Relaxed crystal structures

CsLaS2 (R-3m), relaxed in HSE06:
{"group": "R-3m", "cell": {"a": 4.333, "c": 24.162}, "sites": [["Cs", "3a", 0, 0, 0], ["La", "3b", 0, 0, 0.5], ["S", "6c", 0, 0, 0.2291]]}

NaScS2 (R-3m), relaxed in HSE06:
{"group": "R-3m", "cell": {"a": 3.754, "c": 19.779}, "sites": [["Na", "3a", 0, 0, 0], ["Sc", "3b", 0, 0, 0.5], ["S", "6c", 0, 0, 0.2387]]}

LiScS2 (R-3m), relaxed in HSE06:
{"group": "R-3m", "cell": {"a": 3.682, "c": 18.185}, "sites": [["Li", "3a", 0, 0, 0], ["Sc", "3b", 0, 0, 0.5], ["S", "6c", 0, 0, 0.2467]]}

TlScS2 (P63/mmc), relaxed in HSE06:
{"group": "P6_3/mmc", "cell": {"a": 3.79, "c": 14.961}, "sites": [["Sc", "2a", 0, 0, 0], ["Tl", "2d", "1/3", "2/3", 0.75], ["S", "4f", "1/3", "2/3", 0.0939]]}

TlLuS2 (P63/mmc), relaxed in HSE06:
{"group": "P6_3/mmc", "cell": {"a": 3.94, "c": 15.068}, "sites": [["Lu", "2a", 0, 0, 0], ["Tl", "2d", "1/3", "2/3", 0.75], ["S", "4f", "1/3", "2/3", 0.0972]]}

LuGaS2 (P63/mmc), relaxed in HSE06:
{"group": "P6_3/mmc", "cell": {"a": 3.879, "c": 14.274}, "sites": [["Lu", "2a", 0, 0, 0], ["Ga", "2d", "1/3", "2/3", 0.75], ["S", "4f", "1/3", "2/3", 0.1048]]}

TlYS2 (P63/mmc), relaxed in HSE06:
{"group": "P6_3/mmc", "cell": {"a": 4.014, "c": 15.05}, "sites": [["Y", "2a", 0, 0, 0], ["Tl", "2d", "1/3", "2/3", 0.75], ["S", "4f", "1/3", "2/3", 0.0986]]}

AuScS2 (R-3m), relaxed in PBE:
{"group": "R-3m", "cell": {"a": 3.827, "c": 21.943}, "sites": [["Au", "3a", 0, 0, 0], ["Sc", "3b", 0, 0, 0.5], ["S", "6c", 0, 0, 0.1049]]}

LuAuS2 (R-3m), relaxed in PBE:
{"group": "R-3m", "cell": {"a": 4.02, "c": 22.059}, "sites": [["Au", "3a", 0, 0, 0], ["Lu", "3b", 0, 0, 0.5], ["S", "6c", 0, 0, 0.1043]]}

PdPtS2 (Pmmm), relaxed in HSE06:
{"group": "Pmmm", "cell": {"a": 3.514, "b": 3.51, "c": 6.077}, "sites": [["Pd", "1e", 0, 0.5, 0], ["Pt", "1d", 0.5, 0, 0.5], ["S", "2q", 0, 0, 0.252]]}

TlScS2 (R3m), relaxed in HSE06:
{"group": "R3m", "cell": {"a": 3.781, "c": 22.66}, "sites": [["Sc", "3a", 0, 0, 0], ["Tl", "3a", 0, 0, 0.1687], ["S", "3a", 0, 0, 0.3955], ["S", "3a", 0, 0, 0.6043]]}

TlScS2 (P63/mmc), relaxed in HSE06:
{"group": "P6_3/mmc", "cell": {"a": 3.774, "c": 15.246}, "sites": [["Sc", "2a", 0, 0, 0], ["Tl", "2b", 0, 0, 0.25], ["S", "4f", "1/3", "2/3", 0.0929]]}

TlScS2 (P-3m1), relaxed in HSE06:
{"group": "P-3m1", "cell": {"a": 3.782, "c": 7.622}, "sites": [["Sc", "1a", 0, 0, 0], ["Tl", "1b", 0, 0, 0.5], ["S", "2d", "1/3", "2/3", 0.1855]]}

TlLuS2 (P-3m1), relaxed in HSE06:
{"group": "P-3m1", "cell": {"a": 3.932, "c": 7.673}, "sites": [["Lu", "1a", 0, 0, 0], ["Tl", "1b", 0, 0, 0.5], ["S", "2d", "1/3", "2/3", 0.192]]}

RbBiS2 (R-3m), relaxed in PBE:
{"group": "R-3m", "cell": {"a": 4.194, "c": 23.22}, "sites": [["Rb", "3a", 0, 0, 0], ["Bi", "3b", 0, 0, 0.5], ["S", "6c", 0, 0, 0.2338]]}
